Relaxed structures from a DFT study of these cases:
- tricarbonyl(2,3-dimethylbutadiene)ruthenium adsorbed on a full inhibitor layer of butanethiol (bound by BuSH → C4H9S* + ½ H2; 5.6 per nm²) on bare TiN(100)
- the reaction [C4H9S]* + Ru(dmbd)(CO)3 → [C4H9S]Ru(dmbd)(CO)2* + CO (Ru(dmbd)(CO)3 = tricarbonyl(2,3-dimethylbutadiene)ruthenium) at a full inhibitor layer of butanethiol (bound by BuSH → C4H9S* + ½ H2; 5.6 per nm²) on bare TiN(100)
- the reaction Ru(dmbd)(CO)3 → Ru(dmbd)(CO)2* + CO* (Ru(dmbd)(CO)3 = tricarbonyl(2,3-dimethylbutadiene)ruthenium) at a full inhibitor layer of butanethiol (bound by BuSH → C4H9S* + ½ H2; 5.6 per nm²) on bare TiN(100)
- the reaction Ru(dmbd)(CO)3 → Ru(CO)3* + dmbd* (Ru(dmbd)(CO)3 = tricarbonyl(2,3-dimethylbutadiene)ruthenium) at a full inhibitor layer of butanethiol (bound by BuSH → C4H9S* + ½ H2; 5.6 per nm²) on bare TiN(100)
- tricarbonyl(2,3-dimethylbutadiene)ruthenium adsorbed on a full inhibitor layer of butanethiol (bound by BuSH → C4H9S* + ½ H2; 5.6 per nm²), less one molecule per cell, on bare TiN(100)
- the reaction Ru(dmbd)(CO)3 → Ru(dmbd)(CO)2* + CO* (Ru(dmbd)(CO)3 = tricarbonyl(2,3-dimethylbutadiene)ruthenium) at a full inhibitor layer of butanethiol (bound by BuSH → C4H9S* + ½ H2; 5.6 per nm²), less one molecule per cell, on bare TiN(100)
- the reaction [C4H9S]* + Ru(dmbd)(CO)3 → [C4H9S]Ru(dmbd)(CO)2* + CO (Ru(dmbd)(CO)3 = tricarbonyl(2,3-dimethylbutadiene)ruthenium) at a full inhibitor layer of butanethiol (bound by BuSH → C4H9S* + ½ H2; 5.6 per nm²), less one molecule per cell, on bare TiN(100)
- the reaction Ru(dmbd)(CO)3 → Ru(CO)3* + dmbd* (Ru(dmbd)(CO)3 = tricarbonyl(2,3-dimethylbutadiene)ruthenium) at a full inhibitor layer of butanethiol (bound by BuSH → C4H9S* + ½ H2; 5.6 per nm²), less one molecule per cell, on bare TiN(100)

They can include metastable forms and reference structures, such as a clean host or a free molecule. Learned potentials proposed many of the starting structures, and made any amorphous part.

A slab (C45H91N80O3RuS9Ti80), relaxed in r2SCAN+rVV10 with the first 80 atoms held:
309
Lattice="13.3585 0 0 0 13.3585 0 0 0 32.5" pbc="T T F"
N 0 0 6
N 6.679 0 6
Ti 4.676 0.668 6
Ti 11.355 0.668 6
N 2.672 1.336 6
N 9.351 1.336 6
Ti 0.668 2.004 6
Ti 7.347 2.004 6
N 5.343 2.672 6
N 12.023 2.672 6
Ti 3.34 3.34 6
Ti 10.019 3.34 6
N 1.336 4.008 6
N 8.015 4.008 6
Ti 6.011 4.676 6
Ti 12.691 4.676 6
N 4.008 5.343 6
N 10.687 5.343 6
Ti 2.004 6.011 6
Ti 8.683 6.011 6
N 0 6.679 6
N 6.679 6.679 6
Ti 4.676 7.347 6
Ti 11.355 7.347 6
N 2.672 8.015 6
N 9.351 8.015 6
Ti 0.668 8.683 6
Ti 7.347 8.683 6
N 5.343 9.351 6
N 12.023 9.351 6
Ti 3.34 10.019 6
Ti 10.019 10.019 6
N 1.336 10.687 6
N 8.015 10.687 6
Ti 6.011 11.355 6
Ti 12.691 11.355 6
N 4.008 12.023 6
N 10.687 12.023 6
Ti 2.004 12.691 6
Ti 8.683 12.691 6
Ti 0 0 8.112
Ti 6.679 0 8.112
N 4.676 0.668 8.112
N 11.355 0.668 8.112
Ti 2.672 1.336 8.112
Ti 9.351 1.336 8.112
N 0.668 2.004 8.112
N 7.347 2.004 8.112
Ti 5.343 2.672 8.112
Ti 12.023 2.672 8.112
N 3.34 3.34 8.112
N 10.019 3.34 8.112
Ti 1.336 4.008 8.112
Ti 8.015 4.008 8.112
N 6.011 4.676 8.112
N 12.691 4.676 8.112
Ti 4.008 5.343 8.112
Ti 10.687 5.343 8.112
N 2.004 6.011 8.112
N 8.683 6.011 8.112
Ti 0 6.679 8.112
Ti 6.679 6.679 8.112
N 4.676 7.347 8.112
N 11.355 7.347 8.112
Ti 2.672 8.015 8.112
Ti 9.351 8.015 8.112
N 0.668 8.683 8.112
N 7.347 8.683 8.112
Ti 5.343 9.351 8.112
Ti 12.023 9.351 8.112
N 3.34 10.019 8.112
N 10.019 10.019 8.112
Ti 1.336 10.687 8.112
Ti 8.015 10.687 8.112
N 6.011 11.355 8.112
N 12.691 11.355 8.112
Ti 4.008 12.023 8.112
Ti 10.687 12.023 8.112
N 2.004 12.691 8.112
N 8.683 12.691 8.112
Ti 4.695 0.655 10.212
Ti 11.374 0.671 10.217
N 2.678 1.336 10.233
Ti 0.652 1.997 10.209
Ti 7.363 2.023 10.24
Ti 10.023 3.321 10.246
Ti 5.997 4.662 10.244
Ti 12.7 4.686 10.221
N 10.681 5.347 10.239
Ti 1.982 6.004 10.239
Ti 8.664 6.025 10.21
Ti 4.682 7.335 10.239
Ti 11.338 7.373 10.221
Ti 0.678 8.689 10.223
Ti 7.329 8.678 10.236
Ti 3.332 10 10.231
Ti 10.024 10.033 10.221
Ti 12.676 11.344 10.23
Ti 6.027 11.357 10.222
Ti 2.018 12.666 10.202
Ti 8.674 12.699 10.244
N 6.686 0.012 10.268
N 9.361 1.331 10.278
N 5.343 2.666 10.273
N 12.026 2.68 10.259
Ti 3.339 3.361 10.255
N 1.329 4.001 10.274
N 8.016 4.015 10.276
N 3.994 5.346 10.281
N 6.672 6.669 10.274
N 13.344 6.692 10.265
N 2.673 7.998 10.273
N 9.337 8.032 10.262
N 5.336 9.352 10.269
N 12.024 9.351 10.264
N 1.331 10.685 10.263
N 8.019 10.684 10.269
N 4.019 12.004 10.256
N 10.683 12.036 10.268
N 0.012 13.341 10.261
N 4.624 0.62 12.243
N 11.445 0.694 12.245
Ti 2.692 1.334 12.213
N 0.713 1.936 12.244
Ti 10.678 5.349 12.222
N 8.724 6.056 12.241
N 2.079 12.698 12.222
N 7.421 2.039 12.296
N 5.941 4.641 12.31
N 12.65 4.745 12.283
N 1.909 5.981 12.297
N 11.277 7.341 12.28
N 4.725 7.371 12.275
N 0.718 8.709 12.263
N 7.277 8.653 12.296
N 3.274 9.979 12.292
N 10.075 10.058 12.255
N 12.63 11.329 12.297
N 6.071 11.385 12.256
N 8.619 12.667 12.299
Ti 6.668 0.039 12.369
Ti 9.389 1.335 12.388
Ti 5.349 2.665 12.385
Ti 12.061 2.666 12.372
N 3.325 3.327 12.442
N 10.037 3.347 12.421
Ti 1.276 4 12.366
Ti 8.024 4.025 12.393
Ti 3.972 5.334 12.4
Ti 6.692 6.644 12.379
Ti 13.324 6.724 12.367
Ti 2.685 7.98 12.372
Ti 9.327 8.06 12.368
Ti 12.032 9.338 12.376
Ti 5.336 9.367 12.379
Ti 1.331 10.705 12.37
Ti 8.025 10.681 12.375
Ti 4.032 11.978 12.356
Ti 10.682 12.054 12.377
Ti 0.036 13.317 12.365
S 10.296 0.123 14.494
S 6.057 1.458 14.528
S 13.304 3.015 14.526
S 7.675 5.407 14.547
S 3.591 6.697 14.536
S 12.922 8.167 14.548
S 8.924 9.493 14.514
S 4.927 10.781 14.515
S 0.978 12.159 14.487
H 3.915 0.373 14.68
H 12.014 5.001 14.908
H 1.388 5.916 15.144
H 10.388 3.206 15.225
H 5.532 4.559 15.247
H 10.718 7.44 15.249
H 6.744 8.696 15.191
H 2.75 9.952 15.168
H 12.148 11.461 15.229
H 8.09 12.747 15.182
H 3.547 2.803 15.327
C 4.563 0.901 15.394
C 12.291 4.141 15.53
C 2.341 6.017 15.676
C 7.702 8.852 15.701
C 3.705 10.104 15.683
C 13.118 11.606 15.716
C 9.049 12.915 15.686
C 6.489 4.724 15.752
C 11.677 7.601 15.754
H 1.842 1.14 15.94
H 2.671 5.015 15.965
H 8.06 7.872 16.024
H 4.069 9.118 15.984
H 4.872 0.154 16.127
C 3.796 2.029 16.067
C 11.052 3.43 16.066
H 6.866 3.745 16.061
H 12.018 6.64 16.139
H 0.092 10.63 16.077
H 9.387 11.949 16.069
H 12.921 4.512 16.343
H 12.679 0.219 16.446
H 8.489 1.503 16.392
H 11.356 2.46 16.474
H 11.107 9.52 16.546
H 7.117 10.745 16.534
H 5.926 6.61 16.607
H 1.833 7.896 16.569
H 3.078 11.957 16.561
C 2.516 1.511 16.717
C 8.914 0.58 16.803
H 4.436 2.509 16.815
H 10.092 5.231 16.777
C 13.02 12.616 16.85
H 1.489 3.398 16.918
C 6.314 5.645 16.949
C 2.192 6.915 16.897
C 11.523 8.576 16.912
C 7.542 9.797 16.883
C 3.536 11.019 16.888
C 10.293 4.215 17.135
H 9.912 0.834 17.176
H 2.761 0.65 17.346
H 9.31 3.749 17.267
H 3.182 7.075 17.342
H 12.516 8.802 17.321
H 8.532 10.028 17.295
H 4.523 11.274 17.29
H 0.661 12.788 17.263
H 7.294 5.839 17.404
C 1.806 2.565 17.547
H 0.251 6.238 17.518
H 4.388 4.895 17.554
H 9.647 7.793 17.623
H 5.672 8.994 17.579
H 1.69 10.169 17.598
H 11.087 11.986 17.56
H 7.062 13.186 17.603
C 8.063 0.089 17.964
H 0.913 2.163 18.034
C 5.373 5.067 18.004
C 1.251 6.348 17.953
C 10.644 8.009 18.023
C 6.667 9.211 17.985
C 2.69 10.389 17.989
C 12.091 12.158 17.966
H 1.578 5.342 18.236
H 2.465 2.964 18.323
H 5.739 4.082 18.321
H 11.056 7.048 18.348
H 7.081 8.247 18.301
H 3.123 9.422 18.271
H 12.434 11.19 18.349
H 11.992 4.724 18.412
H 8.497 12.522 18.363
C 11.01 4.248 18.479
O 4.813 0.508 18.701
H 11.685 0.782 18.744
H 7.465 2.036 18.71
H 11.167 3.233 18.855
H 4.87 6.966 18.923
H 10.137 9.918 18.929
H 6.135 11.106 18.91
H 0.815 8.226 18.954
H 2.153 12.25 18.981
C 7.966 1.131 19.069
C 12.023 13.165 19.106
H 10.43 4.793 19.228
C 5.235 5.978 19.216
C 1.164 7.22 19.199
C 10.533 8.942 19.221
C 6.543 10.132 19.193
C 2.579 11.272 19.226
H 8.961 1.424 19.416
H 7.521 10.307 19.649
H 13.009 13.308 19.558
C 4.603 1.102 19.657
H 6.198 6.117 19.713
H 2.143 7.316 19.676
H 11.513 9.111 19.675
H 3.565 11.447 19.664
H 7.406 0.761 19.931
H 4.535 5.572 19.95
H 0.477 6.794 19.934
H 11.335 12.843 19.892
H 9.875 8.53 19.989
H 5.89 9.702 19.956
H 1.945 10.813 19.989
O 2.285 4.128 20.777
C 3.068 3.311 20.962
Ru 4.314 1.913 21.361
C 5.826 3.083 21.357
O 6.761 3.745 21.377
H 1.7 0.708 21.715
H 3.061 12.864 21.771
C 2.73 0.512 21.993
H 5.012 12.723 22.116
C 5.381 0.328 22.447
H 6.46 0.377 22.538
C 3.224 1.201 23.153
C 4.627 1.107 23.393
H 1.421 2.314 23.449
C 2.305 2.017 24.012
H 6.357 1.986 24.292
H 2.777 2.914 24.41
C 5.307 1.811 24.528
H 4.846 2.766 24.776
H 1.965 1.413 24.859
H 5.274 1.181 25.423

A slab (C45H91N80O3RuS9Ti80), relaxed in r2SCAN+rVV10 with the first 80 atoms held:
309
Lattice="13.3585 0 0 0 13.3585 0 0 0 32.5" pbc="T T F"
N 0 0 6
N 6.679 0 6
Ti 4.676 0.668 6
Ti 11.355 0.668 6
N 2.672 1.336 6
N 9.351 1.336 6
Ti 0.668 2.004 6
Ti 7.347 2.004 6
N 5.343 2.672 6
N 12.023 2.672 6
Ti 3.34 3.34 6
Ti 10.019 3.34 6
N 1.336 4.008 6
N 8.015 4.008 6
Ti 6.011 4.676 6
Ti 12.691 4.676 6
N 4.008 5.343 6
N 10.687 5.343 6
Ti 2.004 6.011 6
Ti 8.683 6.011 6
N 0 6.679 6
N 6.679 6.679 6
Ti 4.676 7.347 6
Ti 11.355 7.347 6
N 2.672 8.015 6
N 9.351 8.015 6
Ti 0.668 8.683 6
Ti 7.347 8.683 6
N 5.343 9.351 6
N 12.023 9.351 6
Ti 3.34 10.019 6
Ti 10.019 10.019 6
N 1.336 10.687 6
N 8.015 10.687 6
Ti 6.011 11.355 6
Ti 12.691 11.355 6
N 4.008 12.023 6
N 10.687 12.023 6
Ti 2.004 12.691 6
Ti 8.683 12.691 6
Ti 0 0 8.112
Ti 6.679 0 8.112
N 4.676 0.668 8.112
N 11.355 0.668 8.112
Ti 2.672 1.336 8.112
Ti 9.351 1.336 8.112
N 0.668 2.004 8.112
N 7.347 2.004 8.112
Ti 5.343 2.672 8.112
Ti 12.023 2.672 8.112
N 3.34 3.34 8.112
N 10.019 3.34 8.112
Ti 1.336 4.008 8.112
Ti 8.015 4.008 8.112
N 6.011 4.676 8.112
N 12.691 4.676 8.112
Ti 4.008 5.343 8.112
Ti 10.687 5.343 8.112
N 2.004 6.011 8.112
N 8.683 6.011 8.112
Ti 0 6.679 8.112
Ti 6.679 6.679 8.112
N 4.676 7.347 8.112
N 11.355 7.347 8.112
Ti 2.672 8.015 8.112
Ti 9.351 8.015 8.112
N 0.668 8.683 8.112
N 7.347 8.683 8.112
Ti 5.343 9.351 8.112
Ti 12.023 9.351 8.112
N 3.34 10.019 8.112
N 10.019 10.019 8.112
Ti 1.336 10.687 8.112
Ti 8.015 10.687 8.112
N 6.011 11.355 8.112
N 12.691 11.355 8.112
Ti 4.008 12.023 8.112
Ti 10.687 12.023 8.112
N 2.004 12.691 8.112
N 8.683 12.691 8.112
Ti 4.695 0.655 10.211
Ti 11.373 0.671 10.218
N 2.678 1.336 10.233
Ti 0.652 1.997 10.209
Ti 7.363 2.022 10.24
Ti 10.022 3.321 10.246
Ti 5.997 4.661 10.243
Ti 12.701 4.686 10.22
N 10.681 5.347 10.24
Ti 1.981 6.004 10.24
Ti 8.664 6.025 10.21
Ti 4.682 7.335 10.237
Ti 11.338 7.373 10.22
Ti 0.677 8.689 10.222
Ti 7.329 8.677 10.236
Ti 3.331 10 10.23
Ti 10.024 10.034 10.223
Ti 12.675 11.345 10.231
Ti 6.029 11.357 10.221
Ti 2.018 12.667 10.201
Ti 8.675 12.7 10.244
N 6.686 0.012 10.268
N 9.361 1.331 10.279
N 5.342 2.666 10.272
N 12.025 2.68 10.26
Ti 3.339 3.361 10.254
N 1.329 4.001 10.274
N 8.016 4.015 10.276
N 3.993 5.346 10.281
N 6.672 6.668 10.273
N 13.344 6.693 10.265
N 2.673 7.998 10.273
N 9.338 8.032 10.262
N 5.336 9.352 10.269
N 12.024 9.351 10.265
N 1.33 10.686 10.263
N 8.02 10.683 10.27
N 4.019 12.004 10.256
N 10.682 12.037 10.27
N 0.011 13.342 10.261
N 4.624 0.62 12.243
N 11.442 0.695 12.25
Ti 2.692 1.334 12.212
N 0.712 1.934 12.242
Ti 10.678 5.349 12.222
N 8.725 6.055 12.243
N 2.079 12.698 12.22
N 7.42 2.038 12.295
N 5.94 4.64 12.306
N 12.65 4.746 12.281
N 1.909 5.981 12.299
N 11.279 7.342 12.284
N 4.725 7.371 12.272
N 0.718 8.71 12.259
N 7.276 8.652 12.293
N 3.273 9.979 12.291
N 10.075 10.059 12.259
N 12.63 11.33 12.297
N 6.072 11.385 12.254
N 8.62 12.667 12.299
Ti 6.668 0.037 12.369
Ti 9.386 1.336 12.392
Ti 5.35 2.663 12.384
Ti 12.057 2.667 12.371
N 3.324 3.327 12.441
N 10.037 3.348 12.424
Ti 1.275 3.998 12.369
Ti 8.023 4.025 12.392
Ti 3.971 5.335 12.399
Ti 6.692 6.645 12.378
Ti 13.325 6.725 12.366
Ti 2.684 7.981 12.372
Ti 9.328 8.057 12.37
Ti 12.031 9.341 12.378
Ti 5.336 9.367 12.378
Ti 1.331 10.706 12.369
Ti 8.026 10.678 12.375
Ti 4.031 11.978 12.354
Ti 10.683 12.06 12.381
Ti 0.036 13.319 12.364
S 10.276 0.132 14.511
S 6.061 1.453 14.525
S 13.312 3.022 14.521
S 7.657 5.396 14.545
S 3.6 6.705 14.534
S 8.917 9.466 14.515
S 4.928 10.782 14.51
S 0.98 12.172 14.483
S 12.937 8.19 14.551
H 3.922 0.363 14.684
H 12 5.002 14.854
H 5.489 4.588 15.218
H 1.407 5.925 15.165
H 6.736 8.647 15.166
H 2.75 9.954 15.158
H 12.151 11.484 15.234
H 8.082 12.693 15.158
H 3.548 2.799 15.313
H 10.747 7.457 15.282
C 4.567 0.899 15.394
H 10.474 3.155 15.545
C 12.36 4.203 15.515
C 6.448 4.717 15.73
C 2.365 6.023 15.687
C 7.687 8.808 15.686
C 3.704 10.107 15.676
C 13.121 11.635 15.719
C 9.033 12.86 15.676
C 11.707 7.637 15.778
H 1.841 1.148 15.93
H 6.798 3.723 16.017
H 2.698 5.02 15.97
H 8.051 7.829 16.006
H 4.068 9.122 15.978
H 9.389 11.884 16.016
H 4.879 0.159 16.134
C 3.797 2.03 16.058
H 0.096 10.664 16.092
H 13.051 4.663 16.227
H 12.063 6.686 16.174
C 11.204 3.549 16.261
H 12.676 0.255 16.427
H 8.395 1.383 16.488
H 11.139 9.57 16.534
H 7.077 10.688 16.527
H 3.068 11.958 16.55
H 5.869 6.576 16.631
H 1.859 7.897 16.592
C 2.518 1.512 16.708
H 10.116 5.363 16.651
C 8.86 0.458 16.846
H 4.435 2.515 16.804
H 11.584 2.683 16.817
C 13.023 12.658 16.84
H 1.498 3.402 16.931
C 6.298 5.619 16.944
C 2.23 6.918 16.913
C 11.549 8.631 16.92
C 7.509 9.744 16.873
C 3.531 11.023 16.878
H 9.846 0.733 17.236
C 10.534 4.526 17.221
H 0.665 12.839 17.247
H 2.762 0.646 17.33
H 3.227 7.084 17.34
H 12.54 8.861 17.331
H 8.493 9.982 17.291
H 4.517 11.283 17.281
H 8.636 3.505 17.42
H 7.291 5.836 17.356
C 1.812 2.559 17.549
H 4.421 4.821 17.648
H 0.306 6.22 17.581
H 9.668 7.858 17.629
H 5.644 8.914 17.557
H 1.694 10.151 17.585
H 11.096 12.032 17.569
H 7.019 12.986 17.587
H 11.299 4.948 17.884
H 0.917 2.153 18.03
C 5.431 5.001 18.038
C 1.315 6.346 17.99
C 10.658 8.094 18.036
C 6.635 9.141 17.968
C 2.689 10.388 17.98
C 12.102 12.209 17.967
C 8.023 13.208 17.966
C 9.437 3.887 18.056
H 2.471 2.945 18.331
H 5.834 4.016 18.309
H 1.661 5.346 18.272
H 7.059 8.18 18.278
H 3.135 9.43 18.269
H 8.46 12.244 18.251
H 11.068 7.146 18.4
H 12.449 11.245 18.356
H 9.823 3.046 18.637
O 4.811 0.577 18.703
H 11.697 0.838 18.737
H 8.996 4.602 18.756
H 10.129 10.029 18.874
H 6.073 11.019 18.911
H 7.471 1.705 18.952
H 4.942 6.865 19.036
H 0.868 8.221 18.991
H 2.114 12.244 18.955
C 12.042 13.224 19.1
C 7.933 0.744 19.194
C 1.247 7.225 19.233
C 10.523 9.064 19.203
C 6.495 10.048 19.184
C 2.558 11.278 19.209
C 5.357 5.883 19.278
H 13.033 0.013 19.539
H 8.927 0.949 19.598
H 7.468 10.233 19.647
H 3.54 11.476 19.648
C 4.534 1.112 19.676
H 6.351 6.041 19.703
H 2.237 7.346 19.679
H 11.495 9.25 19.669
H 5.844 9.6 19.94
H 11.365 12.904 19.896
H 7.34 0.278 19.984
H 0.593 6.789 19.991
H 9.853 8.672 19.972
H 1.932 10.812 19.974
H 4.729 5.441 20.054
O 2.354 4.256 20.737
C 3.048 3.368 20.953
H 1.361 0.914 21.356
Ru 4.107 1.838 21.392
H 2.57 12.922 21.487
C 5.704 2.862 21.639
C 2.323 0.587 21.737
O 6.676 3.45 21.793
H 4.437 12.547 22.04
C 4.863 0.082 22.481
H 5.923 0.004 22.698
C 2.739 1.15 22.992
H 1.06 2.466 23.144
C 4.084 0.885 23.385
C 1.808 2.011 23.792
H 2.32 2.802 24.337
H 1.275 1.392 24.52
H 5.773 1.514 24.538
C 4.691 1.439 24.64
H 4.301 2.421 24.904
H 4.487 0.761 25.475

A slab (C45H91N80O3RuS9Ti80), relaxed in r2SCAN+rVV10 with the first 80 atoms held:
309
Lattice="13.3585 0 0 0 13.3585 0 0 0 32.5" pbc="T T F"
N 0 0 6
N 6.679 0 6
Ti 4.676 0.668 6
Ti 11.355 0.668 6
N 2.672 1.336 6
N 9.351 1.336 6
Ti 0.668 2.004 6
Ti 7.347 2.004 6
N 5.343 2.672 6
N 12.023 2.672 6
Ti 3.34 3.34 6
Ti 10.019 3.34 6
N 1.336 4.008 6
N 8.015 4.008 6
Ti 6.011 4.676 6
Ti 12.691 4.676 6
N 4.008 5.343 6
N 10.687 5.343 6
Ti 2.004 6.011 6
Ti 8.683 6.011 6
N 0 6.679 6
N 6.679 6.679 6
Ti 4.676 7.347 6
Ti 11.355 7.347 6
N 2.672 8.015 6
N 9.351 8.015 6
Ti 0.668 8.683 6
Ti 7.347 8.683 6
N 5.343 9.351 6
N 12.023 9.351 6
Ti 3.34 10.019 6
Ti 10.019 10.019 6
N 1.336 10.687 6
N 8.015 10.687 6
Ti 6.011 11.355 6
Ti 12.691 11.355 6
N 4.008 12.023 6
N 10.687 12.023 6
Ti 2.004 12.691 6
Ti 8.683 12.691 6
Ti 0 0 8.112
Ti 6.679 0 8.112
N 4.676 0.668 8.112
N 11.355 0.668 8.112
Ti 2.672 1.336 8.112
Ti 9.351 1.336 8.112
N 0.668 2.004 8.112
N 7.347 2.004 8.112
Ti 5.343 2.672 8.112
Ti 12.023 2.672 8.112
N 3.34 3.34 8.112
N 10.019 3.34 8.112
Ti 1.336 4.008 8.112
Ti 8.015 4.008 8.112
N 6.011 4.676 8.112
N 12.691 4.676 8.112
Ti 4.008 5.343 8.112
Ti 10.687 5.343 8.112
N 2.004 6.011 8.112
N 8.683 6.011 8.112
Ti 0 6.679 8.112
Ti 6.679 6.679 8.112
N 4.676 7.347 8.112
N 11.355 7.347 8.112
Ti 2.672 8.015 8.112
Ti 9.351 8.015 8.112
N 0.668 8.683 8.112
N 7.347 8.683 8.112
Ti 5.343 9.351 8.112
Ti 12.023 9.351 8.112
N 3.34 10.019 8.112
N 10.019 10.019 8.112
Ti 1.336 10.687 8.112
Ti 8.015 10.687 8.112
N 6.011 11.355 8.112
N 12.691 11.355 8.112
Ti 4.008 12.023 8.112
Ti 10.687 12.023 8.112
N 2.004 12.691 8.112
N 8.683 12.691 8.112
Ti 4.698 0.646 10.224
Ti 11.373 0.653 10.24
N 2.679 1.338 10.229
Ti 0.639 1.968 10.204
Ti 7.355 2.02 10.241
Ti 3.371 3.358 10.23
N 1.332 4.003 10.244
Ti 6.011 4.654 10.237
N 10.684 5.337 10.212
Ti 1.984 6.024 10.217
Ti 8.711 5.995 10.238
N 6.68 6.674 10.244
Ti 4.664 7.35 10.209
Ti 11.339 7.334 10.237
Ti 0.664 8.697 10.227
Ti 7.341 8.693 10.215
Ti 3.329 10.015 10.226
Ti 10.042 10.025 10.223
Ti 6.03 11.364 10.22
Ti 1.978 12.68 10.21
N 6.695 0.007 10.274
N 9.359 1.336 10.264
N 5.348 2.66 10.279
N 12.02 2.668 10.272
Ti 10.025 3.349 10.29
N 8.019 4.012 10.275
Ti 12.657 4.681 10.273
N 4.003 5.349 10.267
N 13.343 6.684 10.275
N 2.665 8.012 10.26
N 9.344 8.017 10.259
N 5.337 9.361 10.251
N 12.029 9.352 10.281
N 1.324 10.691 10.259
N 8.028 10.683 10.275
Ti 12.674 11.388 10.251
N 4.01 12.011 10.271
N 10.683 12.025 10.255
Ti 8.698 12.683 10.26
N 13.357 13.353 10.26
Ti 2.681 1.337 12.202
Ti 1.338 4.026 12.226
Ti 6.683 6.687 12.246
N 4.724 7.386 12.234
N 10.06 10.011 12.237
N 2.023 12.731 12.22
N 4.612 0.618 12.272
N 11.366 0.649 12.275
Ti 9.357 1.369 12.335
N 0.725 1.982 12.25
N 7.39 2.038 12.274
N 1.926 5.989 12.263
N 8.669 6.042 12.306
N 11.295 7.354 12.276
N 0.717 8.713 12.257
N 7.273 8.659 12.259
N 3.279 9.989 12.283
N 6.071 11.385 12.258
N 12.672 11.367 12.333
Ti 6.681 0.011 12.397
Ti 5.345 2.626 12.384
Ti 12.082 2.626 12.382
N 3.341 3.34 12.412
N 10.025 3.311 12.364
Ti 7.964 4.05 12.449
N 5.976 4.675 12.35
N 12.735 4.65 12.393
Ti 10.7 5.319 12.351
Ti 4.007 5.351 12.363
Ti 13.337 6.713 12.384
Ti 2.678 7.992 12.356
Ti 9.338 8.008 12.382
Ti 12.029 9.309 12.408
Ti 5.331 9.364 12.367
Ti 8.031 10.637 12.36
Ti 1.333 10.726 12.37
Ti 4.043 11.977 12.36
N 8.676 12.68 12.384
Ti 10.681 12.019 12.499
Ti 0.022 0.002 12.753
C 10.824 5.064 14.419
S 6.212 1.278 14.539
O 9.417 1.511 14.506
H 1.44 2.642 14.505
S 3.582 6.757 14.454
S 12.991 8.187 14.549
S 8.928 9.141 14.53
S 5.047 10.608 14.521
S 1.352 12.039 14.556
S 12.656 1.551 14.658
S 10.792 11.944 14.824
H 5.291 4.581 14.907
S 7.694 4.755 14.915
H 1.427 5.839 15.036
H 6.77 8.201 15.129
H 8.606 12.934 15.187
H 4.091 0.297 15.256
C 0.864 2.199 15.331
H 2.965 9.656 15.291
C 9.342 2.248 15.413
O 10.915 4.752 15.526
H 10.853 7.5 15.45
C 2.367 6.013 15.576
C 5.074 0.462 15.712
H 1.441 1.336 15.68
C 6.056 4.445 15.677
C 7.721 8.364 15.654
C 3.946 9.829 15.746
H 12.922 10.933 15.703
H 8.703 11.262 15.715
C 9.227 12.215 15.718
H 2.789 5.044 15.845
H 8.113 7.38 15.928
C 11.84 7.691 15.878
H 5.507 12.834 15.888
H 6.047 3.401 15.978
H 4.371 8.848 15.967
C 0.518 11.352 16.013
H 13.198 3.885 16.167
H 12.221 6.757 16.295
C 0.667 3.223 16.438
H 1.148 10.525 16.351
H 1.558 3.849 16.464
H 5.457 6.338 16.506
H 1.648 7.799 16.504
H 11.278 9.649 16.546
H 6.991 10.155 16.581
Ru 9.211 3.614 16.688
H 13.029 13.177 16.734
C 2.138 6.87 16.814
H 3.295 11.591 16.778
H 4.271 2.06 16.934
C 5.819 5.369 16.864
C 7.53 9.25 16.881
C 4.987 1.236 17.026
C 11.75 8.753 16.964
C 3.846 10.673 17.006
H 10.103 0.212 17.145
C 0.321 12.381 17.112
C 9.508 12.651 17.142
H 5.955 1.695 17.223
H 3.111 7.151 17.227
H 8.513 9.578 17.241
H 12.76 9.042 17.271
H 4.852 10.986 17.3
H 11.542 3.113 17.439
H 6.774 5.555 17.354
H 1.28 12.842 17.377
H 7.671 0.338 17.514
H 3.869 4.652 17.473
H 0.346 5.875 17.505
H 9.789 5.993 17.508
H 10.122 11.887 17.631
H 5.789 8.284 17.699
H 13.133 1.826 17.827
C 0.48 2.658 17.841
H 7.584 11.971 17.805
H 2.287 1.465 17.859
C 8.029 3.02 17.903
C 4.864 4.791 17.905
C 1.315 6.191 17.906
H 9.953 7.997 17.865
H 2.208 9.579 17.888
C 8.223 12.851 17.936
C 10.65 2.933 18.045
C 6.794 8.567 18.026
H 12.109 11.276 18.023
C 9.24 5.242 18.091
H 3.644 13.274 18.074
C 4.636 0.349 18.217
H 10.616 1.856 18.234
H 5.211 3.796 18.192
H 1.821 5.275 18.227
C 10.968 8.26 18.177
C 3.198 9.942 18.178
H 5.331 12.862 18.229
H 8.286 5.712 18.348
H 7.305 7.633 18.278
C 13.039 11.749 18.339
H 3.786 9.046 18.407
C 1.788 2.221 18.466
H 0.028 3.433 18.465
H 11.42 7.328 18.539
H 2.475 3.067 18.562
H 0.32 10.94 18.712
O 7.371 2.711 18.802
H 0.575 8.006 18.845
H 4.445 6.672 18.924
H 10.415 10.194 18.999
H 6.209 10.394 19.05
H 12.069 0.165 19.118
C 1.097 7.086 19.12
C 4.773 5.655 19.156
C 10.657 3.706 19.325
C 9.967 4.857 19.345
C 10.894 9.265 19.318
C 6.712 9.448 19.265
H 2.47 11.686 19.252
C 3.079 10.797 19.432
C 8.484 13.073 19.419
H 1.641 1.798 19.461
C 12.747 12.737 19.458
H 9.096 0.605 19.582
C 4.704 1.055 19.565
H 4.115 1.972 19.573
H 5.75 5.729 19.641
H 2.049 7.37 19.574
H 7.712 9.688 19.637
H 11.888 9.518 19.694
H 5.728 1.324 19.815
H 4.059 11.135 19.776
H 9.015 12.219 19.849
H 0.303 13.217 19.815
H 4.072 5.236 19.882
H 0.498 6.58 19.879
H 7.555 13.207 19.976
H 6.163 8.955 20.071
H 12.377 2.777 20.244
H 10.314 8.872 20.155
H 2.614 10.237 20.246
H 9.971 6.78 20.297
H 12.277 12.242 20.311
H 4.319 0.408 20.358
C 11.354 3.072 20.492
C 9.761 5.736 20.539
H 10.837 2.148 20.778
H 8.71 5.701 20.851
H 11.392 3.715 21.37
H 10.372 5.458 21.397
